Relaxed structures: P42/mnm MoO2(100) on Fm-3m Li2O(111)

2 cells of MoO2(100) on 3 of Li2O(111), with [01-1] along [1-21]; the film is strained by +3.3% and −1.4% in the plane and −1.2% along its normal. The learned potential PET-MAD placed the film on the substrate, for up to three pairs of terminations. DFT then relaxed up to 6 Å on each side of the interface, with the rest of the substrate held and the rest of the film rigid, and the same atoms of each slab alone.

The interface (42 Li, 10 Mo and 41 O atoms), relaxed in r2SCAN+rVV10:
93
Lattice="0 5.5906 0 -4.8416 -2.7953 0 0 0 44.8" pbc="T T F"
Li -4.84 -0.934 6.763
Li -3.226 1.861 6.763
Li -1.612 4.657 6.763
O -3.225 -0.001 7.39
O -4.839 2.794 7.39
O -1.611 2.794 7.39
Li -4.837 0.932 8.049
Li -1.61 0.932 8.049
Li -3.223 3.727 8.049
Li -3.227 -0.002 9.361
Li -1.614 2.793 9.361
Li 0 5.588 9.361
O -4.837 0.931 10.018
O -1.609 0.931 10.018
O -3.223 3.726 10.018
Li -4.84 -0.934 10.665
Li -3.227 1.862 10.665
Li -1.613 4.657 10.665
Li -3.228 -1.864 11.97
Li -1.614 0.932 11.97
Li 0 3.727 11.97
O -1.614 -0.932 12.629
O -3.228 1.863 12.629
O 0 1.864 12.629
Li -3.228 0 13.288
Li 0 0 13.288
Li -1.614 2.795 13.288
Li -1.614 -0.932 14.605
Li -3.228 1.863 14.605
Li 0 1.864 14.605
O -3.228 0 15.264
O 0 0 15.264
O -1.614 2.795 15.264
Li -3.228 -1.864 15.923
Li -1.614 0.932 15.923
Li 0 3.727 15.923
Li -3.228 0 17.241
Li 0 0 17.241
Li -1.614 2.795 17.241
O -3.228 -1.863 17.9
O -1.614 0.932 17.9
O 0 3.727 17.9
Li -1.614 -0.932 18.559
Li -3.228 1.863 18.559
Li 0 1.864 18.559
Li -3.227 -1.863 19.882
Li -1.616 0.931 19.876
Li -0.001 3.728 19.881
O -4.838 -0.926 20.529
O -1.621 -0.933 20.532
O -3.229 1.861 20.532
Li -3.227 0.007 21.209
Li -0.01 0.009 21.197
Li -1.609 2.782 21.202
Li -4.814 -0.917 22.548
Li -3.246 1.877 22.533
Li -1.629 4.633 22.527
O -0.012 0.015 23.127
O -3.227 0.009 23.205
O -1.606 2.779 23.158
Li -1.611 0.916 23.807
Li -0.042 3.782 23.925
Li -3.231 3.684 23.968
O -0.553 4.318 25.836
O -3.11 3.04 25.881
Mo -1.632 3.341 27.137
Mo -4.125 2.035 27.205
O -4.627 0.235 27.858
O -2.313 1.603 27.869
O -2.272 -1.143 28.44
O -4.795 -2.4 28.503
Mo -3.942 -0.75 29.532
Mo -1.798 0.493 29.538
O -0.966 2.164 30.447
O -3.448 0.859 30.557
O -1.026 -0.588 30.927
O -3.394 3.627 30.919
Mo -4.098 2 31.959
Mo -1.678 3.398 31.959
O -4.805 0.414 33.039
O -2.384 1.812 33.039
O -4.798 -2.388 33.36
O -2.377 -0.991 33.36
Mo -4.109 -0.779 34.358
Mo -1.688 0.619 34.358
O -3.411 0.801 35.505
O -0.99 2.199 35.505
O -3.45 -1.933 35.894
O -1.029 -0.536 35.894
Mo -4.092 1.978 36.764
Mo -1.671 3.376 36.764
O -2.795 2.523 38.06
O -0.375 3.92 38.06

The strained slab of P42/mnm MoO2(100) alone (10 Mo and 20 O atoms), relaxed in r2SCAN+rVV10:
30
Lattice="0 5.5906 0 -4.8416 -2.7953 0 0 0 25.6" pbc="T T F"
O -3.103 2.964 6.781
O -0.636 4.392 6.78
Mo -1.664 3.321 8.031
Mo -4.143 2.023 8.099
O -4.658 0.228 8.76
O -2.328 1.57 8.755
O -2.299 -1.167 9.344
O -4.812 -2.407 9.409
Mo -3.969 -0.756 10.424
Mo -1.822 0.484 10.426
O -0.993 2.158 11.342
O -3.47 0.852 11.45
O -3.417 -1.97 11.813
O -1.049 -0.599 11.814
Mo -4.122 1.992 12.849
Mo -1.702 3.389 12.849
O -4.829 0.406 13.929
O -2.408 1.803 13.929
O -4.821 -2.397 14.25
O -2.401 -1 14.25
Mo -4.133 -0.787 15.248
Mo -1.712 0.61 15.248
O -3.435 0.793 16.395
O -1.014 2.19 16.395
O -3.474 -1.942 16.785
O -1.053 -0.544 16.785
Mo -4.116 1.97 17.655
Mo -1.695 3.367 17.655
O -2.819 2.514 18.951
O -0.399 3.912 18.951
